Relaxed structures from a DFT study of Be on B's site at the coherent twin boundary on (111) in BAs (F-43m); a rotation twin

They can include metastable forms, forms that only their symmetry keeps from distorting, and reference structures, such as a clean host or a free molecule. Many lattices were held, and may come from another functional. Learned potentials proposed many of the starting structures, and made any amorphous part.

A periodic cell with the fault and a point defect at one site (144 As, 143 B and 1 Be atoms, charge -1), relaxed in r2SCAN:
288
Lattice="10.1538 -5.8623 0 0 11.7246 0 0 0 33.2042" pbc="T T T"
As 5.077 -2.931 2.053
As 8.462 -2.932 2.053
As 0 -0.001 2.054
As 3.385 0 2.054
As 6.769 -0.001 2.054
As 1.693 2.93 2.054
As 5.077 2.93 2.054
As 8.461 2.93 2.053
As 0 5.861 2.053
As 3.385 5.862 2.054
As 6.769 5.861 2.053
As 1.692 8.793 2.053
B 6.769 -3.909 2.741
B 1.693 -0.977 2.744
B 5.077 -0.977 2.745
B 8.462 -0.978 2.743
B 0 1.953 2.744
B 3.385 1.954 2.746
B 6.769 1.953 2.744
B 1.693 4.885 2.744
B 5.077 4.885 2.744
B 8.461 4.884 2.743
B 0 7.816 2.741
B 3.385 7.816 2.743
As 6.769 -3.909 4.811
As 1.692 -0.977 4.817
As 5.077 -0.977 4.817
As 8.462 -0.978 4.815
As 0 1.953 4.817
As 3.384 1.954 4.818
As 6.769 1.954 4.817
As 1.692 4.885 4.817
As 5.077 4.885 4.817
As 8.461 4.884 4.815
As 0 7.816 4.811
As 3.384 7.817 4.815
B 8.46 -4.885 5.503
B 3.385 -1.954 5.507
B 6.77 -1.956 5.503
B 1.692 0.977 5.509
B 5.077 0.977 5.509
B 8.463 0.977 5.503
B 0 3.908 5.507
B 3.385 3.908 5.509
B 6.769 3.908 5.507
B 1.691 6.84 5.503
B 5.078 6.84 5.503
B -0.001 9.768 5.503
As 3.384 -1.953 7.578
As 6.771 -1.957 7.573
As 1.691 0.976 7.58
As 5.078 0.976 7.58
As 8.464 0.976 7.573
As 0.001 3.907 7.578
As 3.384 3.909 7.58
As 6.767 3.907 7.578
As 10.151 3.906 7.573
As 1.691 6.842 7.573
As 5.077 6.842 7.573
As 8.458 6.838 7.572
B 5.078 -2.93 8.267
B 8.462 -2.933 8.267
B 3.384 -0.001 8.273
B 6.777 -0.005 8.259
B 1.692 2.931 8.273
B 5.077 2.931 8.273
B 8.46 2.929 8.267
B 0.002 5.862 8.267
B 3.384 5.872 8.259
B 6.767 5.862 8.267
B 10.145 5.857 8.259
B 1.691 8.795 8.267
As 6.778 -0.005 10.347
As 3.384 5.872 10.347
As 10.145 5.857 10.346
As 5.078 -2.928 10.362
As 8.463 -2.934 10.362
As 3.384 0.003 10.369
As 1.695 2.929 10.369
As 5.073 2.929 10.369
As 8.459 2.928 10.362
As 0.003 5.862 10.362
As 6.766 5.862 10.362
As 1.69 8.796 10.362
B 1.668 0.963 11.049
B 5.1 0.964 11.049
B 3.384 3.935 11.049
B 3.384 -1.952 11.057
B 6.773 -1.956 11.055
B 8.464 0.974 11.055
B 0.001 3.907 11.057
B 6.767 3.907 11.057
B 10.149 3.907 11.055
B 1.693 6.843 11.055
B 5.075 6.843 11.055
B 8.458 6.836 11.055
As 6.779 -1.966 13.129
As 3.384 -1.945 13.129
As 1.643 0.949 13.108
As 5.125 0.949 13.108
As 8.477 0.974 13.129
As 0.007 3.904 13.129
As 6.761 3.904 13.129
As 10.143 3.896 13.129
As 3.384 3.964 13.109
As 8.446 6.836 13.129
As 1.687 6.854 13.129
As 5.082 6.854 13.129
B 6.769 -3.909 13.811
B 10.132 -3.923 13.805
B 5.1 -0.988 13.806
B 8.467 -0.981 13.812
B 6.79 1.939 13.806
Be 3.384 1.954 13.818
B 1.694 4.911 13.805
B 5.074 4.911 13.805
B 8.454 4.881 13.812
B -0.001 7.816 13.811
B 3.384 7.824 13.812
B 1.668 10.737 13.805
As 6.768 -3.908 15.888
As 1.694 -0.972 15.886
As 5.074 -0.972 15.886
As 8.463 -0.978 15.888
As 0.005 1.954 15.886
As 6.764 1.954 15.886
As 1.695 4.881 15.886
As 5.073 4.881 15.886
As 8.459 4.884 15.888
As -0.001 7.817 15.888
As 3.384 7.819 15.888
As 3.384 1.954 15.953
B 5.076 -2.927 16.579
B 8.464 -2.934 16.579
B 3.384 0.001 16.609
B 6.77 0 16.578
B 1.692 2.931 16.608
B 5.076 2.931 16.609
B 8.457 2.929 16.579
B 0.003 5.861 16.579
B 3.384 5.863 16.578
B 6.764 5.861 16.579
B 10.153 5.862 16.578
B 1.691 8.798 16.579
As 5.076 -2.931 18.654
As 8.461 -2.93 18.654
As 0 0 18.652
As 3.384 -0.012 18.668
As 6.769 0 18.652
As 10.153 0 18.654
As 1.681 2.938 18.668
As 5.088 2.938 18.668
As 8.461 2.932 18.654
As 3.384 5.862 18.652
As 6.77 5.862 18.654
As 1.693 8.793 18.654
B 8.461 -4.885 19.346
B 6.768 -1.954 19.346
B 1.691 0.977 19.349
B 5.077 0.977 19.349
B 8.461 0.978 19.346
B 3.384 3.909 19.349
B 1.691 6.839 19.346
B 5.077 6.839 19.346
B 0 9.771 19.346
B 10.148 -1.951 19.359
B 6.774 3.911 19.359
B 3.384 9.765 19.359
As 8.462 -4.885 21.419
As 6.769 -1.954 21.419
As 10.149 -1.951 21.425
As 1.691 0.977 21.42
As 5.078 0.977 21.42
As 8.461 0.977 21.419
As 3.385 3.909 21.42
As 6.774 3.911 21.425
As 1.692 6.839 21.419
As 5.077 6.839 21.419
As 0 9.771 21.419
As 3.384 9.765 21.426
B 6.769 -3.908 22.111
B 1.692 -0.978 22.113
B 5.077 -0.978 22.113
B 8.459 -0.976 22.115
B -0.001 1.955 22.113
B 3.384 1.954 22.111
B 6.77 1.955 22.113
B 1.691 4.885 22.113
B 5.077 4.886 22.113
B 8.464 4.887 22.115
B 0 7.816 22.111
B 3.384 7.813 22.115
As 6.769 -3.908 24.182
As 1.692 -0.977 24.183
As 5.078 -0.977 24.183
As 8.46 -0.976 24.184
As 0 1.954 24.183
As 3.385 1.954 24.182
As 6.77 1.954 24.183
As 1.692 4.885 24.183
As 5.077 4.886 24.183
As 8.463 4.886 24.184
As 0 7.816 24.182
As 3.385 7.814 24.184
B 5.077 -2.932 24.876
B 8.461 -2.931 24.876
B 0.001 0 24.877
B 3.385 0 24.875
B 6.769 0 24.877
B 1.692 2.931 24.875
B 5.077 2.931 24.875
B 8.462 2.931 24.876
B 0 5.862 24.876
B 3.385 5.861 24.877
B 6.77 5.862 24.876
B 1.692 8.793 24.876
As 5.077 -2.932 26.969
As 8.462 -2.932 26.968
As 0.001 0 26.969
As 3.385 -0.001 26.968
As 6.769 0 26.969
As 1.693 2.931 26.968
As 5.077 2.931 26.968
As 8.462 2.931 26.969
As 0 5.862 26.968
As 3.385 5.861 26.969
As 6.77 5.862 26.968
As 1.693 8.793 26.968
B 6.77 -3.909 27.665
B 1.693 -0.977 27.665
B 5.077 -0.977 27.665
B 8.462 -0.977 27.665
B 0.001 1.954 27.666
B 3.385 1.954 27.665
B 6.77 1.954 27.665
B 1.693 4.885 27.665
B 5.078 4.885 27.665
B 8.462 4.885 27.665
B 0.001 7.816 27.665
B 3.385 7.816 27.665
As 6.77 -3.909 29.733
As 1.693 -0.978 29.733
As 5.077 -0.978 29.733
As 8.462 -0.978 29.733
As 0.001 1.953 29.733
As 3.385 1.953 29.733
As 6.77 1.953 29.733
As 1.693 4.885 29.733
As 5.078 4.885 29.733
As 8.462 4.884 29.733
As 0.001 7.816 29.733
As 3.385 7.816 29.733
B 8.462 -4.886 30.424
B 3.385 -1.955 30.424
B 6.77 -1.955 30.424
B 1.693 0.976 30.424
B 5.078 0.976 30.424
B 8.462 0.976 30.424
B 0.001 3.908 30.424
B 3.385 3.908 30.424
B 6.77 3.908 30.424
B 1.693 6.839 30.424
B 5.078 6.839 30.424
B 0.001 9.77 30.424
As 8.462 -4.886 32.495
As 3.385 -1.954 32.495
As 6.77 -1.955 32.495
As 1.693 0.976 32.495
As 5.077 0.976 32.495
As 8.462 0.976 32.495
As 0.001 3.907 32.495
As 3.385 3.907 32.495
As 6.769 3.907 32.495
As 1.693 6.839 32.495
As 5.077 6.839 32.495
As 0 9.77 32.495
B 5.077 -2.931 33.185
B 8.462 -2.932 33.185
B 0 -0.001 33.186
B 3.385 0 33.186
B 6.77 -0.001 33.186
B 1.693 2.93 33.186
B 5.077 2.93 33.186
B 8.462 2.93 33.185
B 0.001 5.861 33.185
B 3.385 5.862 33.186
B 6.769 5.861 33.185
B 1.693 8.793 33.185

A periodic cell with the fault and a point defect at one site (144 As, 143 B and 1 Be atoms, charge -1), relaxed in r2SCAN:
288
Lattice="10.1538 -5.8623 0 0 11.7246 0 0 0 33.2042" pbc="T T T"
As 3.384 -0.056 2.031
As 1.643 2.959 2.031
As 5.126 2.959 2.03
As 8.446 -2.929 2.053
As 0.007 0.004 2.053
As 6.762 0.004 2.053
As 10.143 0.012 2.053
As 8.476 2.934 2.053
As 3.384 5.854 2.053
As 6.779 5.874 2.053
As 1.687 8.778 2.053
As 5.082 8.778 2.053
B 6.769 -3.908 2.736
B 10.133 -3.893 2.73
B 5.074 -1.003 2.729
B 8.455 -0.974 2.736
Be 3.385 1.954 2.74
B 6.79 1.969 2.729
B 1.668 4.896 2.73
B 5.1 4.896 2.729
B 8.468 4.889 2.736
B 0 7.817 2.736
B 3.385 7.809 2.736
B 1.695 10.721 2.729
As 6.769 -3.909 4.813
As 1.695 -0.973 4.81
As 5.074 -0.973 4.81
As 8.459 -0.976 4.812
As 0.005 1.955 4.811
As 6.764 1.955 4.81
As 1.694 4.88 4.811
As 5.075 4.88 4.81
As 8.464 4.886 4.812
As 0 7.815 4.813
As 3.385 7.814 4.812
As 3.385 1.953 4.875
B 8.466 -4.883 5.504
B 6.765 -1.953 5.504
B 10.153 -1.954 5.503
B 1.694 0.977 5.532
B 5.077 0.977 5.532
B 8.458 0.979 5.504
B 3.385 3.906 5.532
B 6.771 3.909 5.503
B 1.692 6.834 5.504
B 5.078 6.834 5.503
B 0.004 9.771 5.504
B 3.385 9.769 5.503
As 3.385 -1.955 7.576
As 6.771 -1.955 7.578
As 1.683 0.97 7.59
As 5.089 0.97 7.59
As 8.462 0.975 7.578
As 0.001 3.907 7.576
As 3.385 3.919 7.59
As 6.77 3.907 7.576
As 1.694 6.838 7.578
As 5.077 6.839 7.577
As 8.462 6.837 7.578
As 0 9.77 7.578
B 5.078 -2.932 8.27
B 8.463 -2.933 8.27
B 3.386 -0.001 8.273
B 6.776 -0.004 8.283
B 1.693 2.93 8.273
B 5.078 2.93 8.274
B 8.462 2.929 8.27
B 0.002 5.862 8.27
B 3.386 5.867 8.283
B 6.769 5.862 8.27
B 10.15 5.859 8.283
B 1.693 8.793 8.27
As 5.079 -2.931 10.365
As 8.464 -2.933 10.365
As 3.386 -0.002 10.366
As 6.775 -0.003 10.371
As 1.694 2.931 10.366
As 5.08 2.931 10.367
As 8.463 2.929 10.365
As 0.002 5.862 10.365
As 3.387 5.866 10.371
As 6.77 5.862 10.365
As 10.152 5.859 10.371
As 1.694 8.793 10.365
B 8.462 -4.886 11.065
B 3.386 -1.955 11.063
B 6.772 -1.957 11.066
B 1.693 0.976 11.064
B 5.08 0.975 11.064
B 8.465 0.976 11.066
B 0.002 3.907 11.063
B 3.386 3.908 11.064
B 6.771 3.908 11.064
B 1.693 6.84 11.065
B 5.08 6.84 11.065
B 0.001 9.768 11.065
As 8.462 -4.886 13.132
As 3.386 -1.955 13.131
As 6.771 -1.956 13.132
As 1.694 0.976 13.131
As 5.079 0.976 13.131
As 8.464 0.977 13.133
As 0.001 3.908 13.131
As 3.386 3.908 13.131
As 6.771 3.908 13.131
As 1.693 6.839 13.133
As 5.079 6.839 13.132
As 0.002 9.769 13.132
B 6.771 -3.909 13.825
B 1.694 -0.978 13.823
B 5.078 -0.978 13.823
B 8.463 -0.978 13.823
B 0.001 1.953 13.823
B 3.386 1.953 13.823
B 6.771 1.953 13.823
B 1.693 4.884 13.823
B 5.079 4.884 13.823
B 8.463 4.884 13.823
B 0.001 7.816 13.825
B 3.386 7.816 13.823
As 6.77 -3.909 15.895
As 1.693 -0.978 15.894
As 5.078 -0.978 15.894
As 8.462 -0.978 15.894
As 0.001 1.954 15.894
As 3.385 1.954 15.894
As 6.77 1.954 15.894
As 1.693 4.885 15.894
As 5.078 4.885 15.894
As 8.462 4.885 15.894
As 0.001 7.816 15.895
As 3.385 7.816 15.894
B 5.077 -2.932 16.586
B 8.462 -2.932 16.586
B 0.001 -0.001 16.586
B 3.385 0 16.585
B 6.77 -0.001 16.586
B 1.693 2.931 16.586
B 5.077 2.931 16.586
B 8.462 2.931 16.586
B 0 5.862 16.586
B 3.385 5.862 16.586
B 6.77 5.862 16.586
B 1.693 8.793 16.586
As 5.077 -2.931 18.657
As 8.462 -2.931 18.657
As 0 0 18.657
As 3.385 0 18.657
As 6.769 0 18.657
As 1.692 2.931 18.657
As 5.077 2.931 18.657
As 8.461 2.931 18.657
As 0 5.862 18.657
As 3.384 5.862 18.657
As 6.769 5.862 18.657
As 1.692 8.794 18.657
B 8.461 -4.885 19.348
B 3.384 -1.954 19.348
B 6.769 -1.954 19.348
B 1.692 0.977 19.348
B 5.076 0.977 19.348
B 8.461 0.977 19.348
B 0 3.908 19.348
B 3.384 3.908 19.348
B 6.769 3.908 19.349
B 1.692 6.839 19.348
B 5.077 6.839 19.348
B 0 9.77 19.348
As 8.461 -4.885 21.42
As 3.384 -1.954 21.419
As 6.769 -1.954 21.42
As 1.692 0.977 21.42
As 5.076 0.977 21.42
As 8.461 0.977 21.42
As -0.001 3.908 21.419
As 3.384 3.908 21.42
As 6.769 3.909 21.42
As 1.692 6.839 21.42
As 5.076 6.839 21.42
As -0.001 9.771 21.42
B 6.768 -3.908 22.11
B 1.692 -0.977 22.11
B 5.076 -0.977 22.11
B 8.461 -0.977 22.11
B -0.001 1.955 22.11
B 3.384 1.954 22.111
B 6.768 1.955 22.11
B 1.691 4.885 22.11
B 5.076 4.885 22.11
B 8.461 4.885 22.11
B -0.001 7.817 22.11
B 3.384 7.817 22.11
As 6.768 -3.908 24.18
As 1.692 -0.977 24.18
As 5.076 -0.977 24.18
As 8.46 -0.976 24.181
As 0 1.955 24.18
As 3.384 1.954 24.181
As 6.769 1.955 24.18
As 1.691 4.885 24.18
As 5.076 4.886 24.181
As 8.461 4.886 24.181
As -0.001 7.817 24.18
As 3.384 7.816 24.18
B 5.076 -2.931 24.872
B 8.46 -2.931 24.872
B 0 0.001 24.871
B 3.384 0 24.873
B 6.767 0.001 24.871
B 10.153 0 24.872
B 1.691 2.931 24.873
B 5.076 2.931 24.872
B 8.461 2.931 24.872
B 3.383 5.862 24.871
B 6.768 5.863 24.872
B 1.691 8.794 24.871
As 8.46 -2.931 26.965
As 0 0.001 26.963
As 3.383 0.001 26.966
As 6.766 0.001 26.963
As 10.152 0 26.965
As 1.691 2.931 26.966
As 5.075 2.931 26.966
As 8.461 2.932 26.965
As 3.383 5.861 26.963
As 6.769 5.863 26.965
As 1.691 8.793 26.965
As 5.075 8.793 26.965
B 6.768 -3.908 27.66
B 10.152 -3.908 27.66
B 1.691 -0.977 27.66
B 5.076 -0.977 27.66
B 8.457 -0.975 27.656
B 3.383 1.955 27.663
B 6.768 1.954 27.66
B 10.153 1.954 27.66
B 1.691 4.886 27.66
B 5.076 4.886 27.66
B 8.463 4.887 27.657
B 3.383 7.813 27.657
As 6.768 -3.908 29.73
As 10.153 -3.907 29.729
As 1.692 -0.978 29.729
As 5.075 -0.977 29.729
As 8.456 -0.974 29.723
As 3.383 1.954 29.734
As 6.768 1.955 29.729
As 1.69 4.884 29.729
As 5.077 4.885 29.729
As 8.465 4.888 29.723
As -0.001 7.817 29.73
As 3.383 7.811 29.724
B 8.462 -4.884 30.418
B 6.766 -1.953 30.418
B 10.144 -1.949 30.409
B 1.69 0.977 30.424
B 5.076 0.977 30.424
B 8.459 0.978 30.418
B 3.383 3.909 30.424
B 6.777 3.914 30.409
B 1.691 6.838 30.418
B 5.076 6.838 30.418
B 0 9.771 30.418
B 3.384 9.761 30.409
As 8.462 -4.883 32.492
As 6.765 -1.953 32.492
As 10.144 -1.95 32.476
As 1.694 0.979 32.498
As 5.073 0.979 32.498
As 8.459 0.979 32.492
As 3.383 3.905 32.498
As 6.776 3.913 32.476
As 1.69 6.837 32.492
As 5.076 6.837 32.492
As 0.001 9.772 32.492
As 3.383 9.761 32.476
B 8.458 -2.928 33.18
B 0 0.001 33.182
B 3.384 -0.027 33.172
B 6.766 0.001 33.182
B 10.149 0.001 33.18
B 1.668 2.945 33.173
B 5.099 2.945 33.172
B 8.463 2.934 33.179
B 3.383 5.861 33.183
B 6.772 5.864 33.179
B 1.692 8.79 33.179
B 5.075 8.79 33.18

A periodic cell with the fault and a point defect at one site (144 As, 143 B and 1 Be atoms, charge -1), relaxed in r2SCAN:
288
Lattice="10.1538 -5.8623 0 0 11.7246 0 0 0 33.2042" pbc="T T T"
As 5.075 -2.931 2.05
As 8.464 -2.937 2.048
As 3.38 -0.001 2.048
As 1.691 2.925 2.048
As 5.079 2.931 2.05
As 8.465 2.934 2.048
As 0.001 5.859 2.05
As 6.775 5.862 2.048
As 1.69 8.797 2.048
As 0 -0.001 2.114
As 6.77 -0.001 2.05
As 3.385 5.861 2.05
B 6.769 -3.909 2.74
B 5.074 -0.976 2.741
B 8.462 -0.982 2.741
B 3.386 1.953 2.74
B 6.774 1.955 2.741
B 1.694 4.88 2.741
B 5.081 4.887 2.741
B 0.001 7.815 2.74
B 3.381 7.817 2.741
B 1.692 -0.977 2.77
B 0 1.953 2.77
B 8.463 4.885 2.77
As 6.77 -3.909 4.814
As 1.703 -0.984 4.829
As 5.077 -0.979 4.816
As 8.463 -0.978 4.816
As 0.001 1.965 4.829
As 3.385 1.953 4.814
As 6.769 1.954 4.816
As 1.693 4.884 4.816
As 5.078 4.884 4.816
As 8.452 4.878 4.829
As 0 7.816 4.814
As 3.386 7.816 4.816
B 8.462 -4.886 5.511
B 3.39 -1.958 5.519
B 6.77 -1.955 5.507
B 1.694 0.977 5.511
B 5.078 0.976 5.507
B 8.462 0.976 5.507
B 0.001 3.913 5.52
B 3.385 3.908 5.507
B 6.765 3.905 5.52
B 1.693 6.839 5.507
B 5.078 6.838 5.507
B 0.001 9.769 5.511
As 8.461 -4.885 7.58
As 3.389 -1.957 7.585
As 6.77 -1.954 7.579
As 1.694 0.978 7.58
As 5.077 0.977 7.579
As 8.462 0.978 7.579
As 0.001 3.913 7.585
As 3.385 3.908 7.579
As 6.765 3.906 7.585
As 1.693 6.84 7.579
As 5.078 6.839 7.579
As 0 9.769 7.58
B 5.08 -2.932 8.276
B 8.462 -2.93 8.274
B 0.001 0 8.272
B 3.386 -0.001 8.274
B 6.77 0 8.272
B 1.693 2.932 8.274
B 5.075 2.93 8.276
B 8.461 2.931 8.274
B 0 5.865 8.276
B 3.385 5.862 8.272
B 6.769 5.862 8.274
B 1.694 8.793 8.274
As 5.079 -2.931 10.368
As 8.462 -2.93 10.367
As 0.001 0.001 10.365
As 3.385 0.001 10.367
As 6.77 0.001 10.366
As 1.693 2.933 10.367
As 5.076 2.931 10.368
As 8.462 2.932 10.366
As 0 5.865 10.368
As 3.385 5.863 10.366
As 6.769 5.863 10.367
As 1.693 8.794 10.367
B 8.462 -4.884 11.063
B 3.386 -1.954 11.063
B 6.77 -1.953 11.064
B 1.693 0.978 11.063
B 5.077 0.977 11.064
B 8.461 0.978 11.064
B 0 3.91 11.064
B 3.384 3.909 11.064
B 6.769 3.909 11.063
B 1.693 6.84 11.064
B 5.077 6.84 11.064
B 0 9.771 11.063
As 8.462 -4.884 13.131
As 3.385 -1.953 13.131
As 6.77 -1.952 13.132
As 1.693 0.979 13.131
As 5.077 0.978 13.131
As 8.462 0.979 13.131
As 0 3.91 13.132
As 3.385 3.91 13.131
As 6.769 3.91 13.131
As 1.693 6.841 13.131
As 5.078 6.84 13.131
As 0.001 9.772 13.13
B 6.77 -3.907 13.822
B 1.693 -0.976 13.822
B 5.077 -0.976 13.823
B 8.462 -0.975 13.823
B 0 1.956 13.822
B 3.385 1.955 13.822
B 6.769 1.955 13.822
B 1.693 4.887 13.823
B 5.077 4.887 13.822
B 8.462 4.887 13.822
B 0 7.818 13.822
B 3.385 7.818 13.822
As 6.77 -3.907 15.893
As 1.693 -0.976 15.893
As 5.077 -0.976 15.893
As 8.462 -0.976 15.894
As 0 1.956 15.893
As 3.385 1.956 15.893
As 6.769 1.956 15.893
As 1.693 4.887 15.894
As 5.078 4.886 15.893
As 8.462 4.887 15.893
As 0.001 7.818 15.893
As 3.385 7.818 15.893
B 5.077 -2.93 16.585
B 8.462 -2.93 16.585
B 0 0.001 16.584
B 3.385 0.001 16.584
B 6.769 0.001 16.584
B 1.692 2.932 16.585
B 5.077 2.932 16.585
B 8.462 2.933 16.584
B 0 5.864 16.585
B 3.385 5.864 16.584
B 6.77 5.864 16.584
B 1.693 8.795 16.584
As 5.077 -2.93 18.656
As 8.462 -2.93 18.656
As 0 0.001 18.656
As 3.385 0.001 18.656
As 6.769 0.001 18.656
As 1.693 2.932 18.656
As 5.077 2.932 18.656
As 8.462 2.932 18.656
As 0 5.863 18.656
As 3.385 5.863 18.656
As 6.77 5.863 18.656
As 1.693 8.795 18.656
B 8.462 -4.884 19.347
B 3.385 -1.953 19.347
B 6.769 -1.953 19.347
B 1.692 0.978 19.347
B 5.077 0.978 19.346
B 8.462 0.978 19.346
B 0 3.909 19.347
B 3.385 3.909 19.347
B 6.77 3.909 19.347
B 1.693 6.84 19.346
B 5.077 6.841 19.346
B 0 9.772 19.347
As 8.462 -4.884 21.419
As 3.384 -1.953 21.419
As 6.769 -1.953 21.418
As 1.692 0.978 21.419
As 5.077 0.978 21.418
As 8.462 0.978 21.418
As 0 3.909 21.419
As 3.385 3.909 21.418
As 6.77 3.909 21.419
As 1.692 6.84 21.418
As 5.077 6.841 21.418
As 0 9.771 21.419
B 6.769 -3.907 22.109
B 1.692 -0.976 22.11
B 5.077 -0.975 22.108
B 8.461 -0.976 22.108
B 0 1.955 22.11
B 3.385 1.955 22.109
B 6.77 1.955 22.108
B 1.693 4.886 22.108
B 5.077 4.887 22.108
B 8.462 4.886 22.11
B 0 7.817 22.109
B 3.384 7.817 22.108
As 6.769 -3.907 24.18
As 1.692 -0.976 24.181
As 5.077 -0.975 24.178
As 8.461 -0.977 24.178
As 0 1.954 24.181
As 3.386 1.955 24.18
As 6.771 1.955 24.178
As 1.694 4.885 24.178
As 5.078 4.887 24.178
As 8.462 4.886 24.181
As 0 7.816 24.179
As 3.384 7.817 24.178
B 5.074 -2.929 24.867
B 8.462 -2.93 24.871
B 0 0.001 24.874
B 3.385 0.001 24.871
B 6.77 0.001 24.871
B 1.693 2.932 24.871
B 5.08 2.933 24.867
B 8.462 2.932 24.871
B 0 5.86 24.867
B 3.385 5.863 24.871
B 6.77 5.863 24.871
B 1.692 8.794 24.871
As 5.072 -2.928 26.958
As 8.461 -2.932 26.965
As 0 0 26.969
As 3.384 0.002 26.965
As 6.769 0 26.965
As 1.694 2.93 26.965
As 5.082 2.934 26.958
As 8.463 2.931 26.965
As 0 5.857 26.959
As 3.385 5.863 26.965
As 6.77 5.864 26.965
As 1.691 8.793 26.964
B 6.76 -3.903 27.65
B 1.693 -0.977 27.665
B 5.076 -0.976 27.658
B 8.461 -0.978 27.658
B 0 1.955 27.665
B 3.394 1.96 27.65
B 6.771 1.955 27.658
B 1.693 4.884 27.658
B 5.079 4.887 27.658
B 8.461 4.885 27.665
B 0 7.806 27.65
B 3.383 7.817 27.658
As 6.762 -3.904 29.714
As 1.69 -0.976 29.736
As 5.075 -0.975 29.729
As 8.461 -0.98 29.729
As 0 1.951 29.736
As 3.392 1.958 29.714
As 6.771 1.955 29.729
As 1.693 4.883 29.729
As 5.079 4.887 29.729
As 8.465 4.886 29.736
As 0 7.807 29.714
As 3.382 7.817 29.729
B 8.439 -4.872 30.41
B 3.383 -1.953 30.42
B 6.766 -1.953 30.417
B 1.716 0.99 30.41
B 5.08 0.98 30.417
B 8.462 0.973 30.417
B 0 3.906 30.42
B 3.389 3.909 30.417
B 6.771 3.909 30.42
B 1.692 6.835 30.417
B 5.074 6.842 30.417
B 0 9.744 30.411
As 8.413 -4.858 32.472
As 3.378 -1.951 32.494
As 6.76 -1.943 32.494
As 1.742 1.005 32.472
As 5.092 0.979 32.494
As 8.456 0.961 32.494
As 0.001 3.899 32.494
As 3.396 3.919 32.494
As 6.777 3.912 32.494
As 1.697 6.823 32.494
As 5.062 6.841 32.494
As 0 9.713 32.473
B 5.071 -2.928 33.178
B 8.439 -2.921 33.171
Be 0 0 33.182
B 3.406 0.014 33.171
B 6.769 -0.001 33.177
B 1.717 2.941 33.171
B 5.085 2.934 33.178
B 8.465 2.904 33.171
B 0 5.854 33.178
B 3.385 5.862 33.177
B 6.748 5.877 33.171
B 1.69 8.767 33.172
